Relaxed structures: F-43m CdS(100) on C2/m Al2O3(100)

2 cells of CdS(100) on 2 of Al2O3(100), with [001] along [001]; the film is strained by −1.0% and −4.3% in the plane and +4.0% along its normal. The learned potential PET-MAD placed the film on the substrate, for up to three pairs of terminations. DFT then relaxed up to 6 Å on each side of the interface, with the rest of the substrate held and the rest of the film rigid, and the same atoms of each slab alone.

The strained slab of F-43m CdS(100) alone (16 Cd and 16 S atoms), relaxed in r2SCAN+rVV10:
32
Lattice="0 5.6097 0 -5.8057 0 0 0 0 35.84" pbc="T T F"
Cd -0.078 5.303 6.981
S -4.234 1.319 7.232
S -1.73 3.676 7.225
Cd -0.086 2.495 8.8
Cd -2.987 5.296 8.754
S -1.532 1.071 10.315
S -4.437 3.91 10.316
Cd -2.987 2.488 11.825
Cd -0.084 5.293 11.825
S -4.439 1.085 13.349
S -1.536 3.89 13.349
Cd -0.084 2.488 14.874
Cd -2.987 5.293 14.874
S -1.536 1.085 16.399
S -4.439 3.89 16.399
Cd -2.987 2.488 17.923
Cd -0.084 5.293 17.923
S -4.439 1.085 19.448
S -1.536 3.89 19.448
Cd -0.084 2.488 20.973
Cd -2.987 5.293 20.973
S -1.536 1.085 22.497
S -4.439 3.89 22.497
Cd -2.987 2.488 24.022
Cd -0.084 5.293 24.022
S -4.438 1.102 25.534
S -1.535 3.873 25.532
Cd -2.986 5.29 27.046
Cd -0.086 2.486 27.091
S -1.335 0.859 28.619
S -4.638 4.113 28.616
Cd -2.986 2.487 28.859

The interface (32 Al, 16 Cd, 48 O and 16 S atoms), relaxed in r2SCAN+rVV10:
112
Lattice="0 5.6097 0 -5.8057 0 0 0 0 61.44" pbc="T T F"
O -4.354 1.139 6.74
O -1.451 1.139 6.74
O -4.355 4.311 6.764
O -1.452 4.311 6.764
Al -2.902 5.534 6.998
Al 0 5.534 6.998
Al -4.354 2.719 7.578
Al -1.451 2.719 7.578
O -5.805 2.703 8.593
O -2.902 2.703 8.593
O -5.805 5.559 8.817
O -2.902 5.559 8.817
Al -4.354 5.522 9.784
Al -1.451 5.522 9.784
Al -5.805 2.798 10.475
Al -2.902 2.798 10.475
O -4.354 3.965 10.568
O -1.451 3.965 10.568
O -4.353 1.454 10.673
O -1.451 1.454 10.673
O -2.903 2.636 12.421
O 0 2.636 12.421
O -2.903 0.106 12.549
O 0 0.106 12.549
Al -4.354 1.284 12.591
Al -1.451 1.284 12.591
Al -2.903 4.162 13.359
Al 0 4.162 13.359
O -4.354 4.113 14.341
O -1.451 4.113 14.341
O -4.354 1.406 14.45
O -1.451 1.406 14.45
Al -2.903 1.357 15.431
Al 0 1.357 15.431
Al -4.354 4.235 16.199
Al -1.451 4.235 16.199
O -2.903 5.413 16.241
O 0 5.413 16.241
O -2.903 2.883 16.369
O 0 2.883 16.369
O -4.354 4.061 18.123
O -1.451 4.061 18.123
O -4.354 1.531 18.251
O -1.451 1.531 18.251
Al -2.903 2.709 18.293
Al 0 2.709 18.293
Al -4.354 5.587 19.061
Al -1.451 5.587 19.061
O -2.903 5.538 20.043
O 0 5.538 20.043
O -2.903 2.831 20.151
O 0 2.831 20.151
Al -4.354 2.782 21.133
Al -1.451 2.782 21.133
Al -2.903 0.05 21.901
Al 0 0.05 21.901
O -4.354 1.228 21.943
O -1.451 1.228 21.943
O -4.354 4.308 22.071
O -1.451 4.308 22.071
O -5.8 5.487 23.828
O -2.908 5.488 23.83
O -5.801 2.97 23.945
O -2.907 2.971 23.949
Al -4.354 4.144 24.015
Al -1.45 4.139 24.012
Al -5.792 1.414 24.732
Al -2.915 1.415 24.737
O -4.356 1.377 25.733
O -1.449 1.373 25.68
O -4.356 4.242 25.901
O -1.447 4.245 25.885
Al -2.896 4.222 26.891
Al -0.004 4.223 26.902
Al -1.449 1.404 27.481
Al -4.357 1.403 27.594
O -2.876 2.64 27.706
O -0.024 2.645 27.734
O -2.88 0.169 27.767
O -0.019 0.175 27.769
S -4.107 1.738 30.242
Cd -3.646 5.441 31.62
Cd -0.163 2.108 31.702
S -1.819 1.01 33.147
S -4.746 3.89 33.195
Cd -3.165 2.551 34.658
Cd -0.3 5.361 34.718
S -4.641 1.141 36.206
S -1.738 3.946 36.206
Cd -0.287 2.544 37.731
Cd -3.19 5.348 37.731
S -1.738 1.141 39.255
S -4.641 3.946 39.255
Cd -3.19 2.544 40.78
Cd -0.287 5.348 40.78
S -4.641 1.141 42.305
S -1.738 3.946 42.305
Cd -0.287 2.544 43.829
Cd -3.19 5.348 43.829
S -1.738 1.141 45.354
S -4.641 3.946 45.354
Cd -3.19 2.544 46.879
Cd -0.287 5.348 46.879
S -4.641 1.141 48.403
S -1.738 3.946 48.403
Cd -0.272 2.533 49.922
Cd -3.206 5.355 49.922
S -1.737 1.139 51.437
S -4.638 3.939 51.462
Cd -2.878 2.838 52.933
Cd -0.587 5.035 52.922
S -1.76 3.969 54.698

The strained slab of F-43m CdS(100) alone (16 Cd and 16 S atoms), relaxed in r2SCAN+rVV10:
32
Lattice="0 5.6097 0 -5.8057 0 0 0 0 38.4" pbc="T T F"
S -4.78 0.996 6.815
Cd -3.439 0.101 8.565
Cd -5.736 2.289 8.57
S -1.713 1.177 10.037
S -4.603 3.972 10.057
Cd -3.179 2.551 11.58
Cd -0.303 5.335 11.567
S -4.637 1.139 13.093
S -1.734 3.943 13.093
Cd -0.282 2.541 14.618
Cd -3.185 5.346 14.618
S -1.734 1.139 16.143
S -4.637 3.943 16.143
Cd -3.185 2.541 17.667
Cd -0.282 5.346 17.667
S -4.637 1.139 19.192
S -1.734 3.943 19.192
Cd -0.282 2.541 20.717
Cd -3.185 5.346 20.717
S -1.734 1.139 22.241
S -4.637 3.943 22.241
Cd -3.185 2.541 23.766
Cd -0.282 5.346 23.766
S -4.637 1.139 25.291
S -1.734 3.943 25.291
Cd -0.268 2.531 26.809
Cd -3.202 5.353 26.809
S -1.732 1.136 28.325
S -4.634 3.936 28.35
Cd -2.874 2.836 29.82
Cd -0.582 5.032 29.809
S -1.756 3.966 31.585
